Relaxed surfaces of Ni3Ge2 (Pnma)

Miller indices refer to the conventional cell with roughly a = 6.7 Å, b = 5.0 Å, c = 7.7 Å. A slab's termination, or an adsorbate's site, needn't be the most stable one. Unless it was free, the lattice is the bulk crystal's, which may come from another functional.

A (001) slab (16 Ge and 24 Ni atoms), relaxed in RPBE:
40
Lattice="5.0412 0 0 0 6.7413 0 0 0 27.8462" pbc="T T F"
Ge 3.781 2.927 6.905
Ni 1.26 2.72 6.997
Ge 1.26 0.345 7.269
Ni 0.056 5.002 7.282
Ni 2.464 5.002 7.282
Ge 3.781 6.357 8.724
Ni 0.008 1.712 8.969
Ni 2.513 1.712 8.969
Ge 1.26 3.955 9.171
Ni 3.781 3.96 9.18
Ge 1.26 0.636 10.855
Ni 3.781 0.606 10.895
Ni 0.003 5.078 11.059
Ni 2.518 5.078 11.059
Ge 3.781 2.96 11.284
Ge 1.26 3.776 12.712
Ni 2.521 1.66 12.907
Ni 5.041 1.66 12.907
Ni 1.26 6.145 12.988
Ge 3.781 6.12 13.038
Ge 3.781 2.75 14.808
Ni 1.26 2.774 14.858
Ni 2.521 5.031 14.939
Ni 5.041 5.031 14.939
Ge 1.26 0.405 15.134
Ge 3.781 6.33 16.562
Ni 0.003 1.708 16.787
Ni 2.518 1.708 16.787
Ge 1.26 4.006 16.991
Ni 3.781 3.977 16.952
Ge 1.26 0.585 18.676
Ni 3.781 0.59 18.667
Ni 0.008 5.082 18.877
Ni 2.513 5.082 18.877
Ge 3.781 2.986 19.122
Ni 0.056 1.632 20.564
Ni 2.464 1.632 20.564
Ge 1.26 3.715 20.577
Ni 1.26 6.091 20.849
Ge 3.781 6.298 20.942

A (001) slab with H added as an adsorbate (32 Ge, 1 H and 48 Ni atoms), relaxed in RPBE with the first 40 atoms held:
81
Lattice="5.0412 6.7413 0 -5.0412 6.7413 0 0 0 27.8462" pbc="T T F"
Ni 1.26 2.72 5.747
Ge -1.26 2.927 5.655
Ni 1.26 9.462 5.747
Ge -1.26 9.668 5.655
Ni -2.577 5.002 6.032
Ni 0.056 5.002 6.032
Ni 2.464 5.002 6.032
Ge -3.781 7.086 6.019
Ge 1.26 7.086 6.019
Ni 0.056 11.744 6.032
Ge -1.26 6.357 7.474
Ge 3.781 6.357 7.474
Ni 0.008 1.712 7.719
Ni -2.528 8.453 7.719
Ni 0.008 8.453 7.719
Ni 2.513 8.453 7.719
Ni -1.26 3.96 7.93
Ge 1.26 3.955 7.921
Ni -1.26 10.702 7.93
Ge 1.26 10.697 7.921
Ni -1.26 7.348 9.645
Ni 3.781 7.348 9.645
Ge -3.781 7.377 9.605
Ge 1.26 7.377 9.605
Ni -2.524 5.078 9.809
Ni 0.003 5.078 9.809
Ni 2.518 5.078 9.809
Ni 0.003 11.82 9.809
Ge -1.26 2.96 10.034
Ge -1.26 9.701 10.034
Ge 1.26 3.776 11.462
Ge 1.26 10.517 11.462
Ni -0.001 1.66 11.657
Ni -3.781 6.145 11.738
Ni 1.26 6.145 11.738
Ni -2.52 8.402 11.657
Ni -0.001 8.402 11.657
Ni 2.521 8.402 11.657
Ge -1.26 6.12 11.788
Ge 3.781 6.12 11.788
Ge -1.257 2.759 13.562
Ni 1.26 2.785 13.615
Ge -1.263 9.5 13.562
Ni 1.26 9.525 13.601
Ni -2.517 5.037 13.704
Ni -0.001 5.043 13.706
Ni 2.522 5.043 13.706
Ni -0.004 11.778 13.704
Ge -3.781 7.152 13.884
Ge 1.26 7.153 13.882
Ge -1.265 6.33 15.342
Ge 3.786 6.33 15.342
Ni 0.003 1.705 15.536
Ni -2.524 8.446 15.536
Ni 0.003 8.457 15.52
Ni 2.517 8.457 15.52
Ni -1.244 3.968 15.727
Ni -1.277 10.71 15.727
Ge 1.26 10.755 15.734
Ge 1.26 4.021 15.763
Ge 1.26 7.338 17.418
Ge -3.781 7.372 17.439
Ni -1.232 7.392 17.429
Ni 3.752 7.392 17.429
Ni -2.53 5.14 17.585
Ni 0.009 11.881 17.585
Ni 0.007 5.113 17.67
Ni 2.514 5.113 17.67
Ge -1.276 3.035 17.934
Ge -1.245 9.776 17.934
Ni 0.054 1.658 19.339
Ni -2.574 8.4 19.339
Ge 1.26 10.507 19.284
Ge 1.26 3.742 19.368
Ni 0.058 8.387 19.384
Ni 2.463 8.387 19.384
Ni -3.781 6.118 19.596
Ni 1.26 6.121 19.66
Ge -1.299 6.291 19.658
Ge 3.82 6.291 19.658
H 1.26 7.657 20.389

A (001) slab with H added as an adsorbate (32 Ge, 1 H and 48 Ni atoms), relaxed in RPBE with the first 40 atoms held:
81
Lattice="5.0412 6.7413 0 -5.0412 6.7413 0 0 0 27.8462" pbc="T T F"
Ni 1.26 2.72 5.747
Ge -1.26 2.927 5.655
Ni 1.26 9.462 5.747
Ge -1.26 9.668 5.655
Ni -2.577 5.002 6.032
Ni 0.056 5.002 6.032
Ni 2.464 5.002 6.032
Ge -3.781 7.086 6.019
Ge 1.26 7.086 6.019
Ni 0.056 11.744 6.032
Ge -1.26 6.357 7.474
Ge 3.781 6.357 7.474
Ni 0.008 1.712 7.719
Ni -2.528 8.453 7.719
Ni 0.008 8.453 7.719
Ni 2.513 8.453 7.719
Ni -1.26 3.96 7.93
Ge 1.26 3.955 7.921
Ni -1.26 10.702 7.93
Ge 1.26 10.697 7.921
Ni -1.26 7.348 9.645
Ni 3.781 7.348 9.645
Ge -3.781 7.377 9.605
Ge 1.26 7.377 9.605
Ni -2.524 5.078 9.809
Ni 0.003 5.078 9.809
Ni 2.518 5.078 9.809
Ni 0.003 11.82 9.809
Ge -1.26 2.96 10.034
Ge -1.26 9.701 10.034
Ge 1.26 3.776 11.462
Ge 1.26 10.517 11.462
Ni -0.001 1.66 11.657
Ni -3.781 6.145 11.738
Ni 1.26 6.145 11.738
Ni -2.52 8.402 11.657
Ni -0.001 8.402 11.657
Ni 2.521 8.402 11.657
Ge -1.26 6.12 11.788
Ge 3.781 6.12 11.788
Ge -1.26 2.745 13.564
Ni 1.265 2.77 13.614
Ge -1.26 9.479 13.559
Ni 1.256 9.511 13.614
Ni -2.521 5.031 13.697
Ni 0 5.031 13.697
Ni 2.518 5.032 13.683
Ni 0.002 11.774 13.683
Ge -3.78 7.145 13.889
Ge 1.259 7.145 13.889
Ge -1.26 6.322 15.328
Ge 3.781 6.337 15.303
Ni 0.007 1.71 15.546
Ni -2.519 8.444 15.548
Ni -0.002 8.444 15.548
Ni 2.513 8.451 15.546
Ni -1.26 3.969 15.706
Ge 1.264 4.004 15.745
Ni -1.26 10.731 15.681
Ge 1.257 10.745 15.745
Ni -1.26 7.322 17.44
Ni 3.781 7.313 17.408
Ge -3.765 7.326 17.457
Ge 1.245 7.326 17.457
Ni -2.529 5.074 17.622
Ni 0.008 5.074 17.622
Ni 2.519 5.045 17.659
Ni 0.002 11.786 17.659
Ge -1.26 9.692 17.83
Ge -1.26 2.971 17.878
Ni 0.081 1.622 19.304
Ni 2.439 8.364 19.304
Ge 1.252 3.719 19.352
Ge 1.268 10.46 19.352
Ni -2.524 8.419 19.461
Ni 0.003 8.419 19.461
Ni -3.755 6.086 19.606
Ni 1.234 6.086 19.606
Ge -1.26 6.242 19.699
Ge 3.781 6.285 19.657
H -1.26 8.912 20.379

A (001) slab with Cl added as an adsorbate (1 Cl, 32 Ge and 48 Ni atoms), relaxed in RPBE with the first 40 atoms held:
81
Lattice="5.0412 6.7413 0 -5.0412 6.7413 0 0 0 27.8462" pbc="T T F"
Ni 1.26 2.72 5.747
Ge -1.26 2.927 5.655
Ni 1.26 9.462 5.747
Ge -1.26 9.668 5.655
Ni -2.577 5.002 6.032
Ni 0.056 5.002 6.032
Ni 2.464 5.002 6.032
Ge -3.781 7.086 6.019
Ge 1.26 7.086 6.019
Ni 0.056 11.744 6.032
Ge -1.26 6.357 7.474
Ge 3.781 6.357 7.474
Ni 0.008 1.712 7.719
Ni -2.528 8.453 7.719
Ni 0.008 8.453 7.719
Ni 2.513 8.453 7.719
Ni -1.26 3.96 7.93
Ge 1.26 3.955 7.921
Ni -1.26 10.702 7.93
Ge 1.26 10.697 7.921
Ni -1.26 7.348 9.645
Ni 3.781 7.348 9.645
Ge -3.781 7.377 9.605
Ge 1.26 7.377 9.605
Ni -2.524 5.078 9.809
Ni 0.003 5.078 9.809
Ni 2.518 5.078 9.809
Ni 0.003 11.82 9.809
Ge -1.26 2.96 10.034
Ge -1.26 9.701 10.034
Ge 1.26 3.776 11.462
Ge 1.26 10.517 11.462
Ni -0.001 1.66 11.657
Ni -3.781 6.145 11.738
Ni 1.26 6.145 11.738
Ni -2.52 8.402 11.657
Ni -0.001 8.402 11.657
Ni 2.521 8.402 11.657
Ge -1.26 6.12 11.788
Ge 3.781 6.12 11.788
Ge -1.256 2.756 13.56
Ni 1.26 2.78 13.618
Ge -1.264 9.497 13.56
Ni 1.26 9.516 13.594
Ni -2.515 5.032 13.703
Ni 0 5.039 13.696
Ni 2.521 5.039 13.696
Ni -0.005 11.773 13.703
Ge -3.781 7.147 13.887
Ge 1.26 7.146 13.891
Ge -1.26 6.335 15.329
Ge 3.78 6.335 15.329
Ni 0.001 1.699 15.542
Ni -2.522 8.44 15.542
Ni 0.005 8.461 15.524
Ni 2.516 8.461 15.524
Ni -1.223 3.971 15.721
Ni -1.298 10.712 15.721
Ge 1.26 10.744 15.71
Ge 1.26 4.018 15.767
Ge -3.781 7.366 17.427
Ni -1.21 7.376 17.429
Ni 3.731 7.376 17.429
Ni -2.531 5.135 17.539
Ge 1.26 7.348 17.466
Ni 0.01 11.876 17.539
Ni 0.01 5.091 17.709
Ni 2.51 5.091 17.709
Ge -1.271 3.009 17.911
Ge -1.25 9.751 17.911
Ge 1.26 10.507 19.215
Ni 0.049 1.627 19.336
Ni -2.57 8.368 19.336
Ge 1.26 3.698 19.391
Ni 0.03 8.403 19.405
Ni 2.49 8.403 19.405
Ni -3.781 6.099 19.566
Ge -1.328 6.223 19.612
Ge 3.849 6.223 19.612
Ni 1.26 6.057 19.723
Cl 1.26 7.694 21.346

A (001) slab with Cl added as an adsorbate (1 Cl, 32 Ge and 48 Ni atoms), relaxed in RPBE with the first 40 atoms held:
81
Lattice="5.0412 6.7413 0 -5.0412 6.7413 0 0 0 27.8462" pbc="T T F"
Ni 1.26 2.72 5.747
Ge -1.26 2.927 5.655
Ni 1.26 9.462 5.747
Ge -1.26 9.668 5.655
Ni -2.577 5.002 6.032
Ni 0.056 5.002 6.032
Ni 2.464 5.002 6.032
Ge -3.781 7.086 6.019
Ge 1.26 7.086 6.019
Ni 0.056 11.744 6.032
Ge -1.26 6.357 7.474
Ge 3.781 6.357 7.474
Ni 0.008 1.712 7.719
Ni -2.528 8.453 7.719
Ni 0.008 8.453 7.719
Ni 2.513 8.453 7.719
Ni -1.26 3.96 7.93
Ge 1.26 3.955 7.921
Ni -1.26 10.702 7.93
Ge 1.26 10.697 7.921
Ni -1.26 7.348 9.645
Ni 3.781 7.348 9.645
Ge -3.781 7.377 9.605
Ge 1.26 7.377 9.605
Ni -2.524 5.078 9.809
Ni 0.003 5.078 9.809
Ni 2.518 5.078 9.809
Ni 0.003 11.82 9.809
Ge -1.26 2.96 10.034
Ge -1.26 9.701 10.034
Ge 1.26 3.776 11.462
Ge 1.26 10.517 11.462
Ni -0.001 1.66 11.657
Ni -3.781 6.145 11.738
Ni 1.26 6.145 11.738
Ni -2.52 8.402 11.657
Ni -0.001 8.402 11.657
Ni 2.521 8.402 11.657
Ge -1.26 6.12 11.788
Ge 3.781 6.12 11.788
Ge -1.26 2.734 13.56
Ni 1.26 2.766 13.612
Ge -1.26 9.471 13.562
Ni 1.261 9.508 13.612
Ni -2.521 5.039 13.701
Ni 0 5.039 13.701
Ni 2.52 5.026 13.676
Ni 0.001 11.767 13.676
Ge -3.783 7.142 13.895
Ge 1.263 7.142 13.895
Ge 3.781 6.333 15.294
Ge -1.26 6.322 15.357
Ni 0.011 1.705 15.561
Ni -2.515 8.434 15.553
Ni -0.006 8.434 15.553
Ni 2.509 8.446 15.561
Ni -1.26 3.96 15.675
Ge 1.274 3.993 15.734
Ni -1.26 10.725 15.679
Ge 1.247 10.735 15.734
Ni 3.781 7.285 17.404
Ge -3.758 7.348 17.485
Ni -1.26 7.329 17.492
Ge 1.237 7.348 17.485
Ni -2.529 5.082 17.576
Ni 0.008 5.082 17.576
Ni 2.518 5.028 17.66
Ni 0.002 11.769 17.66
Ge -1.26 2.948 17.824
Ge -1.26 9.679 17.824
Ni 0.048 1.62 19.311
Ge 1.197 3.712 19.298
Ni 2.473 8.361 19.311
Ge 1.324 10.453 19.298
Ni -2.552 8.417 19.495
Ni 0.032 8.417 19.495
Ni -3.761 6.063 19.596
Ni 1.24 6.063 19.596
Ge -1.26 6.179 19.681
Ge 3.781 6.262 19.667
Cl -1.26 9.065 21.316
